Relaxed surfaces of Ba2HF3 (Pn-3m)

Miller indices refer to the conventional cell with roughly a = 6.3 Å. A slab's termination, or an adsorbate's site, needn't be the most stable one. Unless it was free, the lattice is the bulk crystal's, which may come from another functional.

A (111) slab (12 Ba, 18 F and 6 H atoms), relaxed in r2SCAN:
36
Lattice="8.7821 0 0 4.3911 7.6056 0 0 0 24.7632" pbc="T T F"
H 4.391 2.535 7.841
F 8.782 2.545 8.056
F 6.595 6.333 8.056
F 10.969 6.333 8.056
Ba 0 0 8.793
Ba 6.596 3.808 8.826
Ba 10.969 3.808 8.826
Ba 8.782 7.595 8.826
F 2.21 1.276 9.724
F 6.572 1.276 9.724
F 4.391 5.054 9.724
H 8.782 5.07 9.733
H 0 0 11.437
F 4.391 0.002 11.476
F 2.197 3.802 11.476
F 6.585 3.802 11.476
Ba 2.196 1.268 12.382
Ba 6.587 1.268 12.382
Ba 4.391 5.07 12.382
Ba 8.782 5.07 12.382
H 4.391 2.535 13.326
F 8.782 2.533 13.287
F 6.585 6.339 13.287
F 10.98 6.339 13.287
F 2.181 1.259 15.039
F 6.601 1.259 15.039
F 4.391 5.087 15.039
H 8.782 5.07 15.03
Ba 8.782 2.546 15.938
Ba 6.596 6.333 15.938
Ba 10.969 6.333 15.938
Ba 4.391 2.535 15.97
F 6.595 3.808 16.707
F 10.969 3.808 16.707
F 8.782 7.595 16.707
H 0 0 16.922

A (221) slab (20 Ba, 30 F and 10 H atoms), relaxed in r2SCAN with the first 20 atoms held:
60
Lattice="8.7821 0 0 4.3911 13.1732 0 0 0 26.1499" pbc="T T F"
Ba 2.196 2.927 11.522
Ba 6.587 2.927 11.522
H 4.391 4.391 12.04
F 8.782 4.391 12.04
F 6.587 10.978 12.04
F 10.978 10.978 12.04
Ba 4.391 12.441 12.557
Ba 8.782 12.441 12.557
F 2.196 0.732 13.075
F 6.587 0.732 13.075
F 4.391 7.318 13.075
H 8.782 7.318 13.075
Ba 6.587 8.782 13.592
Ba 10.978 8.782 13.592
F 2.196 3.659 14.11
F 6.587 3.659 14.11
H 4.391 10.246 14.11
F 8.782 10.246 14.11
Ba 4.391 5.123 14.627
Ba 8.782 5.123 14.627
F 6.609 12.373 8.01
F 10.955 12.373 8.01
Ba 4.391 0.647 8.562
Ba 8.782 0.596 8.552
H 4.391 8.752 8.85
F 2.176 1.944 9.019
F 6.607 1.944 9.019
F 8.782 8.817 9.069
Ba 6.601 10.203 9.488
Ba 10.963 10.203 9.488
F 4.391 11.656 10.007
H 8.782 11.714 10
F 2.202 5.221 10.161
F 6.58 5.221 10.161
Ba 4.391 6.572 10.535
Ba 8.782 6.573 10.508
F 4.391 1.429 11.016
H 8.782 1.4 10.992
F 6.574 8.081 11.048
F 10.99 8.081 11.048
F 2.222 6.628 15.14
F 6.56 6.628 15.14
H 8.782 13.14 15.089
F 4.391 13.169 15.088
Ba 2.206 1.468 15.618
Ba 6.576 1.468 15.618
F 4.391 2.8 15.952
F 6.604 9.541 16.148
F 10.96 9.541 16.148
H 8.782 2.876 16.187
Ba 8.782 11.043 16.66
Ba 4.391 11.052 16.68
F 8.782 6.223 17.069
F 6.595 12.426 17.076
F 10.969 12.426 17.076
H 4.391 5.962 17.29
Ba 6.579 7.435 17.6
Ba 10.985 7.435 17.6
F 4.391 8.835 18.089
H 8.782 8.91 18.393
